Relaxed structures: Pnma Ca3AsN(110) on I41/amd ZrSiO4(100)

1 cell of Ca3AsN(110) on 2 of ZrSiO4(100), with [001] along [010]; the film is strained by +3.1% and −1.4% in the plane and −0.2% along its normal. The learned potential PET-MAD placed the film on the substrate, for up to three pairs of terminations. DFT then relaxed up to 6 Å on each side of the interface, with the rest of the substrate held and the rest of the film rigid, and the same atoms of each slab alone.

The interface (18 As, 54 Ca, 18 N, 96 O, 24 Si and 24 Zr atoms), relaxed in r2SCAN+rVV10:
234
Lattice="0 6.6055 0 -11.9793 0 0 0 0 60.48" pbc="T T F"
O -7.23 3.301 7.896
O -1.24 3.301 7.896
O -6.248 6.604 7.894
O -0.259 6.604 7.894
O -8.592 1.187 8.94
O -2.603 1.187 8.94
O -10.872 2.111 8.938
O -4.883 2.111 8.938
O -10.873 4.492 8.937
O -4.884 4.492 8.937
O -8.594 5.413 8.937
O -2.605 5.413 8.937
Si -6.021 3.301 8.953
Si -0.032 3.301 8.953
Si -7.455 6.603 8.954
Si -1.465 6.603 8.954
Zr -8.914 3.301 9.115
Zr -2.924 3.301 9.115
Zr -10.554 6.603 9.114
Zr -4.564 6.603 9.114
O -6.999 3.302 10.302
O -1.009 3.302 10.302
O -6.476 6.604 10.301
O -0.487 6.604 10.301
O -9.387 3.302 11.152
O -3.398 3.302 11.152
O -10.081 6.604 11.152
O -4.091 6.604 11.152
Zr -6.009 0 12.365
Zr -0.019 0 12.365
O -7.924 1.22 12.372
O -1.935 1.22 12.372
O -11.543 2.082 12.372
O -5.554 2.082 12.372
Si -10.474 3.302 12.368
Zr -7.467 3.303 12.365
Si -4.484 3.302 12.368
Zr -1.478 3.303 12.365
O -11.543 4.522 12.373
O -5.553 4.522 12.373
O -7.923 5.385 12.373
O -1.933 5.385 12.373
Si -8.993 6.604 12.368
Si -3.003 6.604 12.368
O -10.058 0 13.587
O -4.068 0 13.587
O -9.409 3.303 13.587
O -3.419 3.303 13.587
O -6.414 0 14.453
O -0.424 0 14.453
O -7.063 3.303 14.453
O -1.073 3.303 14.453
Zr -10.482 0 15.671
Si -7.487 0 15.671
Zr -4.492 0 15.671
Si -1.497 0 15.671
O -8.56 1.218 15.671
O -2.571 1.218 15.671
O -10.906 2.085 15.671
O -4.917 2.085 15.671
Zr -8.985 3.303 15.671
Si -5.99 3.303 15.671
Zr -2.995 3.303 15.671
Si 0 3.303 15.671
O -10.906 4.521 15.671
O -4.917 4.521 15.671
O -8.56 5.387 15.671
O -2.571 5.387 15.671
O -6.414 0 16.89
O -0.424 0 16.89
O -7.063 3.303 16.89
O -1.073 3.303 16.89
O -10.058 0 17.756
O -4.068 0 17.756
O -9.409 3.303 17.756
O -3.419 3.303 17.756
Si -8.985 0 18.974
Zr -5.99 0 18.974
Si -2.995 0 18.974
Zr 0 0 18.974
O -7.911 1.218 18.974
O -1.922 1.218 18.974
O -11.555 2.085 18.974
O -5.565 2.085 18.974
Si -10.482 3.303 18.974
Zr -7.487 3.303 18.974
Si -4.492 3.303 18.974
Zr -1.497 3.303 18.974
O -11.555 4.521 18.974
O -5.565 4.521 18.974
O -7.911 5.387 18.974
O -1.922 5.387 18.974
O -10.058 0 20.192
O -4.068 0 20.192
O -9.409 3.303 20.192
O -3.419 3.303 20.192
O -6.414 0 21.059
O -0.424 0 21.059
O -7.063 3.303 21.059
O -1.073 3.303 21.059
O -4.938 2.073 22.248
Zr -10.476 0.007 22.259
Si -7.49 0.004 22.263
Zr -4.477 0.008 22.261
Si -1.507 0.007 22.26
O -8.558 1.223 22.258
O -2.576 1.217 22.253
O -10.913 2.094 22.28
Zr -9.009 3.304 22.251
Si -5.981 3.305 22.263
Zr -2.982 3.302 22.338
Si -0.036 3.306 22.32
O -10.921 4.527 22.294
O -4.941 4.543 22.276
O -8.554 5.386 22.277
O -2.57 5.396 22.287
O -6.425 0.021 23.5
O -0.422 0.04 23.483
O -7.07 3.289 23.488
O -1.098 3.288 23.539
O -10.019 0.038 24.337
O -9.408 3.284 24.34
O -3.567 3.262 24.315
O -4.048 0.067 24.36
Zr -5.952 0.016 25.511
Zr -0.02 0.003 25.481
Zr -7.52 3.32 25.501
O -11.517 4.564 25.517
Si -9.013 0.013 25.616
Si -10.463 3.333 25.585
Si -4.517 3.32 25.613
O -5.659 4.51 25.611
O -1.908 5.447 25.613
Si -3.032 0.032 25.656
O -7.913 1.22 25.724
O -1.909 1.22 25.741
O -11.492 2.072 25.7
O -5.639 2.116 25.71
O -7.901 5.424 25.659
Zr -1.503 3.34 25.953
O -9.349 3.38 26.781
O -3.445 3.449 26.788
O -4.206 6.531 26.775
O -10.134 6.589 26.786
Ca -10.328 1.752 28.354
As -0.795 3.572 28.492
Ca -10.164 5.025 28.57
Ca -3.663 4.991 28.571
N -10.815 0.175 29.806
N -4.883 3.688 29.876
Ca -6.143 1.931 30.516
As -8.97 3.476 30.899
Ca -0.455 5.424 30.927
Ca -2.981 3.058 30.958
Ca -11.763 2.037 31.079
Ca -9.114 0.046 31.309
As -3.108 0.128 31.254
Ca -5.786 5.1 31.378
N -6.979 0.362 32.312
N -0.997 3.564 32.37
Ca -7.93 2.23 33.478
As -10.911 0.333 33.735
Ca -4.94 0.62 33.689
Ca -1.672 1.739 33.745
Ca -11.008 3.866 33.764
Ca -2.327 5.052 33.76
As -5.087 3.678 33.947
Ca -7.947 5.493 34.019
N -2.969 0.334 35.119
N -8.955 3.635 35.119
Ca -9.968 1.78 36.222
Ca -3.672 2.208 36.408
As -0.895 3.605 36.398
Ca -0.983 0.115 36.508
Ca -6.934 3.42 36.456
As -7.023 0.308 36.567
Ca -4.251 5.513 36.562
Ca -9.933 5.084 36.747
N -10.946 0.332 37.849
N -4.954 3.636 37.848
Ca -11.954 2.19 38.952
As -2.889 0.357 39.128
Ca -5.659 1.763 39.139
Ca -8.923 0.548 39.187
Ca -2.97 3.846 39.238
As -9.01 3.667 39.298
Ca -6.235 5.068 39.287
Ca -11.921 5.493 39.478
N -6.943 0.334 40.578
N -0.95 3.635 40.578
Ca -1.963 1.78 41.682
Ca -7.646 2.208 41.867
Ca -10.907 3.42 41.915
As -4.869 3.605 41.857
Ca -4.956 0.115 41.967
As -10.997 0.308 42.026
Ca -8.225 5.513 42.021
Ca -1.928 5.084 42.206
N -2.941 0.332 43.308
N -8.928 3.636 43.307
Ca -3.949 2.19 44.411
As -6.863 0.357 44.587
Ca -0.917 0.548 44.646
Ca -9.632 1.763 44.599
Ca -6.944 3.846 44.697
Ca -10.209 5.068 44.746
As -1.005 3.667 44.757
Ca -3.915 5.493 44.937
N -10.916 0.334 46.037
N -4.924 3.635 46.037
Ca -5.936 1.78 47.141
Ca -11.619 2.208 47.326
As -8.843 3.605 47.316
As -2.982 0.313 47.405
Ca -2.94 3.413 47.373
Ca -0.291 5.515 47.415
Ca -8.963 0.103 47.535
Ca -6.006 5.032 47.672
N -0.939 3.68 48.678
N -6.893 0.274 48.879
Ca -4.731 0.441 49.947
Ca -1.473 1.744 49.928
Ca -7.857 2.288 49.856
As -4.931 3.502 50
As -10.739 0.479 50.1
Ca -10.923 4.044 50.073
Ca -2.313 4.951 50.212
Ca -7.938 5.501 50.659
N -8.973 3.645 51.255
N -2.773 0.42 51.396
Ca -3.508 2.291 52.409
As -0.868 3.464 52.533
Ca -10.082 2.464 52.597
Ca -0.938 6.545 52.584

The strained slab of Pnma Ca3AsN(110) alone (18 As, 54 Ca and 18 N atoms), relaxed in r2SCAN+rVV10:
90
Lattice="0 6.6055 0 -11.9793 0 0 0 0 38.4" pbc="T T F"
Ca -0.958 0.751 7.196
As -1.022 3.841 7.213
Ca -3.761 4.891 7.199
Ca -10.371 4.995 7.366
N -11.088 0.269 8.371
N -4.884 3.683 8.517
Ca -5.924 1.808 9.112
Ca -11.542 2.357 9.553
As -3.115 0.235 9.65
Ca -2.929 3.266 9.69
Ca -9.129 0.261 9.827
As -8.935 3.817 9.753
Ca -0.404 5.564 9.863
Ca -5.992 5.019 9.954
N -6.955 0.439 10.863
N -0.958 3.627 11.076
Ca -7.861 2.288 12.1
Ca -4.887 0.625 12.25
As -10.858 0.41 12.337
Ca -1.566 1.755 12.334
Ca -10.924 3.905 12.411
As -5.039 3.738 12.54
Ca -2.287 5.021 12.517
Ca -7.918 5.547 12.624
N -2.94 0.388 13.724
N -8.927 3.689 13.724
Ca -9.939 1.834 14.828
Ca -3.643 2.262 15.013
As -0.866 3.659 15.003
Ca -0.954 0.169 15.113
Ca -6.905 3.474 15.061
As -6.994 0.362 15.172
Ca -4.222 5.567 15.167
Ca -9.904 5.138 15.352
N -10.917 0.386 16.454
N -4.925 3.69 16.453
Ca -11.926 2.244 17.557
As -2.861 0.411 17.733
Ca -5.63 1.817 17.745
Ca -8.894 0.602 17.792
Ca -2.941 3.9 17.843
As -8.982 3.721 17.903
Ca -6.206 5.122 17.893
Ca -11.892 5.547 18.083
N -6.914 0.388 19.183
N -0.921 3.689 19.183
Ca -1.934 1.834 20.287
Ca -7.617 2.262 20.472
Ca -10.879 3.474 20.52
As -4.84 3.659 20.462
Ca -4.928 0.169 20.572
As -10.968 0.362 20.632
Ca -8.196 5.567 20.626
Ca -1.899 5.138 20.811
N -2.912 0.386 21.913
N -8.899 3.69 21.913
Ca -3.92 2.244 23.016
As -6.834 0.411 23.192
Ca -9.604 1.817 23.204
Ca -0.889 0.602 23.251
Ca -6.915 3.9 23.303
As -0.976 3.721 23.362
Ca -10.18 5.122 23.352
Ca -3.887 5.547 23.542
N -10.888 0.388 24.642
N -4.895 3.689 24.642
Ca -5.908 1.834 25.746
Ca -11.591 2.262 25.931
As -8.814 3.659 25.921
As -2.954 0.367 26.01
Ca -2.911 3.467 25.978
Ca -0.262 5.569 26.021
Ca -8.934 0.157 26.14
Ca -5.977 5.086 26.278
N -0.91 3.734 27.283
N -6.864 0.328 27.484
Ca -1.444 1.798 28.533
Ca -7.828 2.342 28.462
Ca -4.702 0.495 28.552
As -4.902 3.556 28.605
As -10.71 0.533 28.706
Ca -10.894 4.098 28.678
Ca -2.284 5.005 28.818
Ca -7.909 5.555 29.264
N -8.944 3.699 29.86
N -2.745 0.474 30.001
Ca -3.479 2.345 31.014
As -0.839 3.518 31.138
Ca -10.053 2.518 31.203
Ca -0.909 6.599 31.19

The interface (18 As, 54 Ca, 18 N, 96 O, 24 Si and 24 Zr atoms), relaxed in r2SCAN+rVV10:
234
Lattice="0 6.6055 0 -11.9793 0 0 0 0 60.48" pbc="T T F"
O -7.23 3.301 7.682
O -1.24 3.301 7.682
O -6.248 6.604 7.681
O -0.259 6.604 7.681
O -8.592 1.187 8.726
O -2.603 1.187 8.726
O -10.872 2.111 8.725
O -4.883 2.111 8.725
Si -6.021 3.301 8.74
Si -0.032 3.301 8.74
O -10.873 4.492 8.724
O -4.884 4.492 8.724
O -8.594 5.413 8.724
O -2.605 5.413 8.724
Si -7.455 6.603 8.74
Si -1.465 6.603 8.74
Zr -8.914 3.301 8.901
Zr -2.924 3.301 8.901
Zr -10.554 6.603 8.9
Zr -4.564 6.603 8.9
O -6.999 3.302 10.088
O -1.009 3.302 10.088
O -6.476 6.604 10.088
O -0.487 6.604 10.088
O -9.387 3.302 10.938
O -3.398 3.302 10.938
O -10.081 6.604 10.938
O -4.091 6.604 10.938
Zr -6.009 0 12.151
Zr -0.019 0 12.151
O -7.924 1.22 12.158
O -1.935 1.22 12.158
O -11.543 2.082 12.159
O -5.554 2.082 12.159
Si -10.474 3.302 12.155
Zr -7.467 3.303 12.151
Si -4.484 3.302 12.155
Zr -1.478 3.303 12.151
O -11.543 4.522 12.159
O -5.553 4.522 12.159
O -7.923 5.385 12.159
O -1.933 5.385 12.159
Si -8.993 6.604 12.154
Si -3.003 6.604 12.154
O -10.058 0 13.373
O -4.068 0 13.373
O -9.409 3.303 13.373
O -3.419 3.303 13.373
O -6.414 0 14.24
O -0.424 0 14.24
O -7.063 3.303 14.24
O -1.073 3.303 14.24
Zr -10.482 0 15.458
Si -7.487 0 15.458
Zr -4.492 0 15.458
Si -1.497 0 15.458
O -8.56 1.218 15.458
O -2.571 1.218 15.458
O -10.906 2.085 15.458
O -4.917 2.085 15.458
Zr -8.985 3.303 15.458
Si -5.99 3.303 15.458
Zr -2.995 3.303 15.458
Si 0 3.303 15.458
O -10.906 4.521 15.458
O -4.917 4.521 15.458
O -8.56 5.387 15.458
O -2.571 5.387 15.458
O -6.414 0 16.676
O -0.424 0 16.676
O -7.063 3.303 16.676
O -1.073 3.303 16.676
O -10.058 0 17.542
O -4.068 0 17.542
O -9.409 3.303 17.542
O -3.419 3.303 17.542
Si -8.985 0 18.761
Zr -5.99 0 18.761
Si -2.995 0 18.761
Zr 0 0 18.761
O -7.911 1.218 18.761
O -1.922 1.218 18.761
O -11.555 2.085 18.761
O -5.565 2.085 18.761
Si -10.482 3.303 18.761
Zr -7.487 3.303 18.761
Si -4.492 3.303 18.761
Zr -1.497 3.303 18.761
O -11.555 4.521 18.761
O -5.565 4.521 18.761
O -7.911 5.387 18.761
O -1.922 5.387 18.761
O -10.058 0 19.979
O -4.068 0 19.979
O -9.409 3.303 19.979
O -3.419 3.303 19.979
O -6.414 0 20.845
O -0.424 0 20.845
O -7.063 3.303 20.845
O -1.073 3.303 20.845
Zr -4.473 0.002 22.033
Si -11.967 3.306 22.038
O -10.897 4.517 22.049
Zr -10.486 0.001 22.11
Si -7.491 0.007 22.054
O -8.539 1.24 22.054
O -2.554 1.221 22.074
O -10.902 2.091 22.063
O -4.922 2.086 22.06
Zr -9.002 3.308 22.063
Si -5.989 3.306 22.055
Zr -3.012 3.307 22.062
O -4.922 4.524 22.051
O -8.536 5.378 22.051
O -2.558 5.387 22.061
Si -1.465 6.604 22.101
O -6.405 0.016 23.275
O -7.048 3.315 23.298
O -1.077 3.322 23.253
O -0.381 6.587 23.308
O -9.92 6.602 24.103
O -4.068 6.566 24.081
O -9.43 3.346 24.172
O -3.482 3.306 24.167
O -1.937 1.205 25.204
Zr -1.489 3.254 25.236
Zr -5.913 0.019 25.289
Zr -7.5 3.341 25.317
O -1.944 5.33 25.311
Si -2.989 6.572 25.328
Si -8.948 0.035 25.391
O -7.835 1.246 25.437
O -11.525 2.115 25.413
Si -10.42 3.324 25.499
Si -4.412 3.318 25.519
O -7.794 5.458 25.463
Zr -0.015 0.03 25.624
O -5.56 2.133 25.597
O -11.581 4.489 25.615
O -5.547 4.51 25.558
O -4.142 0.035 26.459
O -10.034 0.004 26.565
O -3.221 3.227 26.635
O -9.219 3.434 26.592
As -0.945 0.236 28.169
Ca -3.824 1.297 28.313
Ca -10.185 5.272 28.394
Ca -1.395 3.942 28.658
N -11.295 3.659 29.575
N -4.974 0.081 29.727
Ca -5.896 4.732 30.315
Ca -0.172 1.714 30.655
As -9.121 0.072 30.931
Ca -9.208 3.09 30.87
As -3.102 3.26 30.961
Ca -3.098 6.415 31.009
Ca -6.194 1.328 31.128
Ca -11.7 5.112 31.236
N -7.077 3.384 32.019
N -1.058 0.097 32.26
Ca -8.022 5.247 33.269
Ca -4.995 3.584 33.452
Ca -11.033 0.397 33.648
Ca -2.263 1.619 33.594
As -10.957 3.394 33.58
Ca -1.773 4.909 33.634
As -5.076 0.128 33.708
Ca -8.02 1.964 33.832
N -9.028 0.106 34.932
N -3.042 3.41 34.932
Ca -10.041 4.857 36.036
As -0.968 0.075 36.211
Ca -3.744 5.284 36.222
Ca -1.055 3.191 36.321
Ca -7.006 6.497 36.269
Ca -4.323 1.984 36.375
As -7.096 3.384 36.381
Ca -10.006 1.555 36.56
N -5.027 0.107 37.662
N -11.019 3.409 37.662
Ca -0.048 5.266 38.765
As -2.962 3.433 38.941
Ca -8.996 3.625 39
Ca -5.731 4.839 38.953
As -9.083 0.138 39.111
Ca -3.042 0.317 39.052
Ca -6.308 1.539 39.101
Ca -0.014 1.964 39.291
N -1.022 0.106 40.392
N -7.015 3.41 40.391
Ca -2.035 4.857 41.495
As -4.941 0.075 41.67
Ca -7.718 5.284 41.681
Ca -10.98 6.497 41.728
Ca -8.297 1.984 41.834
Ca -5.029 3.191 41.78
As -11.069 3.384 41.84
Ca -2 1.555 42.019
N -9 0.107 43.121
N -3.013 3.409 43.122
Ca -4.021 5.266 44.224
As -6.936 3.433 44.401
Ca -9.705 4.839 44.412
Ca -7.016 0.317 44.511
Ca -0.99 3.625 44.459
As -1.077 0.138 44.571
Ca -10.281 1.539 44.56
Ca -3.988 1.964 44.751
N -4.996 0.106 45.851
N -10.989 3.41 45.851
Ca -6.009 4.857 46.954
As -8.915 0.075 47.13
Ca -11.692 5.284 47.14
Ca -2.996 6.463 47.144
Ca -0.265 1.949 47.166
As -3.118 3.395 47.221
Ca -9.049 3.281 47.364
Ca -6.025 1.578 47.547
N -0.988 0.091 48.435
N -7.025 3.457 48.812
Ca -2.067 1.759 49.616
As -11.166 3.466 49.737
As -4.766 0.033 49.761
Ca -7.692 5.66 49.756
Ca -11.002 0.23 49.87
Ca -1.922 5.081 49.93
Ca -4.859 3.572 49.991
Ca -8.428 2.334 50.475
N -8.994 0.287 51.129
N -2.916 3.069 51.31
Ca -3.606 1.142 52.258
Ca -0.933 3.26 52.326
As -0.878 0.051 52.372
Ca -10.046 6.257 52.841

The strained slab of Pnma Ca3AsN(110) alone (18 As, 54 Ca and 18 N atoms), relaxed in r2SCAN+rVV10:
90
Lattice="0 6.6055 0 -11.9793 0 0 0 0 38.4" pbc="T T F"
Ca -3.975 0.654 6.755
As -1.177 0.186 7.154
Ca -1.137 3.619 7.245
Ca -10.434 5.721 7.343
N -11.12 3.786 8.274
N -5.02 0.006 8.461
Ca -5.588 4.562 9.165
Ca -0.092 1.749 9.606
Ca -9.181 3.314 9.634
Ca -3.028 0.075 9.732
As -9.256 0.214 9.812
As -2.857 3.41 9.835
Ca -6.338 1.214 9.859
Ca -0.025 5.059 9.971
N -7.004 3.4 10.77
N -1.051 0.178 11.103
Ca -7.984 5.294 12.069
Ca -4.968 3.553 12.248
Ca -11.016 0.374 12.43
Ca -2.201 1.692 12.437
As -10.971 3.455 12.359
Ca -1.846 5.006 12.448
As -5.088 0.178 12.49
Ca -8.026 2.01 12.635
N -9.034 0.152 13.735
N -3.048 3.456 13.735
Ca -10.047 4.903 14.839
As -0.974 0.121 15.014
Ca -3.751 5.33 15.024
Ca -1.062 3.237 15.124
Ca -7.013 6.543 15.072
Ca -4.33 2.03 15.178
As -7.102 3.43 15.184
Ca -10.012 1.601 15.363
N -5.033 0.153 16.464
N -11.025 3.455 16.465
Ca -0.054 5.312 17.568
As -2.969 3.479 17.744
Ca -9.002 3.671 17.803
Ca -5.738 4.885 17.756
As -9.089 0.184 17.914
Ca -3.049 0.363 17.855
Ca -6.314 1.585 17.904
Ca -0.021 2.01 18.094
N -1.029 0.152 19.194
N -7.022 3.456 19.194
Ca -2.042 4.903 20.298
As -4.948 0.121 20.473
Ca -7.725 5.33 20.483
Ca -10.986 6.543 20.531
Ca -8.304 2.03 20.637
Ca -5.036 3.237 20.583
As -11.076 3.43 20.643
Ca -2.007 1.601 20.822
N -9.007 0.153 21.924
N -3.02 3.455 21.924
Ca -4.028 5.312 23.027
As -6.942 3.479 23.203
Ca -9.711 4.885 23.215
Ca -7.023 0.363 23.314
Ca -0.997 3.671 23.262
As -1.084 0.184 23.373
Ca -10.288 1.585 23.363
Ca -3.994 2.01 23.553
N -5.003 0.152 24.654
N -10.996 3.456 24.653
Ca -6.016 4.903 25.757
As -8.922 0.121 25.932
Ca -11.698 5.33 25.943
Ca -3.002 6.508 25.947
Ca -0.271 1.995 25.969
As -3.124 3.441 26.024
Ca -9.055 3.327 26.166
Ca -6.032 1.624 26.35
N -0.994 0.137 27.238
N -7.032 3.503 27.615
Ca -2.073 1.805 28.419
As -11.172 3.512 28.54
As -4.773 0.079 28.564
Ca -7.699 5.706 28.559
Ca -11.008 0.276 28.672
Ca -1.929 5.127 28.733
Ca -4.865 3.618 28.793
Ca -8.435 2.38 29.278
N -9.001 0.333 29.932
N -2.923 3.115 30.113
Ca -3.613 1.188 31.06
Ca -0.939 3.306 31.128
As -0.885 0.097 31.175
Ca -10.052 6.303 31.644
